Relaxed structures: Fm-3m Pt(110) on Pm-3m ScRh3(110)

2 cells of Pt(110) on 1 of ScRh3(110), with [001] along [001]; the film is strained by −1.1% and −1.1% in the plane and +2.1% along its normal. The learned potential PET-MAD placed the film on the substrate, for up to three pairs of terminations. DFT then relaxed up to 6 Å on each side of the interface, with the rest of the substrate held and the rest of the film rigid, and the same atoms of each slab alone.

The interface (Pt18Rh15Sc5), relaxed in r2SCAN+rVV10:
38
Lattice="3.8909 0 0 0 5.5025 0 0 0 38.4" pbc="T T F"
Rh 1.945 1.411 6.785
Rh 1.947 4.089 6.785
Sc 0.003 0.004 8.021
Rh 0.001 2.753 7.979
Rh 1.947 1.361 9.398
Rh 1.946 4.144 9.398
Rh 0.001 0.002 10.775
Sc 0.002 2.757 10.757
Rh 1.945 1.376 12.136
Rh 1.945 4.127 12.136
Sc 0 0 13.511
Rh 0 2.751 13.511
Rh 1.945 1.395 14.903
Rh 1.945 4.107 14.903
Rh 0 0 16.251
Sc 0 2.752 16.283
Rh 1.946 1.384 17.613
Rh 1.945 4.118 17.613
Sc 0 0 18.954
Rh 0 2.751 19.071
Pt 1.945 1.384 20.366
Pt 1.945 4.118 20.366
Pt 3.89 -0.001 21.766
Pt 0 2.751 21.845
Pt 1.945 1.366 23.216
Pt 1.945 4.136 23.216
Pt 3.89 0 24.633
Pt 3.89 2.751 24.628
Pt 1.944 1.375 26.043
Pt 1.944 4.127 26.043
Pt 3.889 2.751 27.436
Pt 3.889 5.502 27.436
Pt 1.944 1.375 28.855
Pt 1.944 4.126 28.855
Pt 0.002 2.748 30.356
Pt 0.002 5.5 30.356
Pt 1.949 1.371 31.582
Pt 1.949 4.123 31.582

The strained slab of Fm-3m Pt(110) alone (Pt18), relaxed in r2SCAN+rVV10:
18
Lattice="3.8909 0 0 0 5.5025 0 0 0 25.6" pbc="T T F"
Pt 1.95 1.373 7.296
Pt 1.95 4.124 7.295
Pt 0.004 2.749 8.525
Pt 0.004 5.5 8.525
Pt 1.948 1.374 10.014
Pt 1.948 4.125 10.014
Pt 0.002 0 11.403
Pt 0.002 2.751 11.403
Pt 1.947 1.377 12.807
Pt 1.947 4.128 12.807
Pt 0.001 0.001 14.201
Pt 0.001 2.752 14.201
Pt 1.947 1.376 15.62
Pt 1.947 4.128 15.62
Pt 0.005 2.75 17.121
Pt 0.005 5.501 17.121
Pt 1.951 1.373 18.346
Pt 1.951 4.124 18.346

The interface (Pt18Rh15Sc5), relaxed in r2SCAN+rVV10:
38
Lattice="3.8909 0 0 0 5.5025 0 0 0 38.4" pbc="T T F"
Sc 0.005 2.753 6.796
Rh 0.004 5.499 6.829
Rh 1.948 1.361 8.064
Rh 1.948 4.136 8.065
Rh 0.002 2.75 9.416
Sc 0 0.001 9.483
Rh 1.946 1.377 10.819
Rh 1.945 4.119 10.818
Rh 0 0 12.191
Sc 0 2.751 12.191
Rh 1.945 1.376 13.566
Rh 1.945 4.127 13.566
Rh 0 2.752 14.915
Sc 3.89 0.002 14.964
Rh 1.945 1.379 16.308
Rh 1.945 4.126 16.308
Sc 3.89 2.753 17.613
Rh 3.89 0.002 17.761
Rh 1.945 1.352 19.038
Rh 1.945 4.153 19.038
Pt 3.89 2.753 20.336
Pt 0 0.002 20.43
Pt 1.945 1.388 21.805
Pt 1.945 4.119 21.805
Pt 3.89 0.003 23.23
Pt 3.89 2.754 23.224
Pt 1.944 1.381 24.627
Pt 1.944 4.128 24.627
Pt 3.889 0.003 26.038
Pt 3.889 2.754 26.038
Pt 1.944 1.378 27.431
Pt 1.944 4.129 27.431
Pt 3.889 0.002 28.85
Pt 3.889 2.753 28.85
Pt 1.948 1.376 30.351
Pt 1.948 4.127 30.351
Pt 0.003 2.75 31.577
Pt 0.003 5.501 31.577
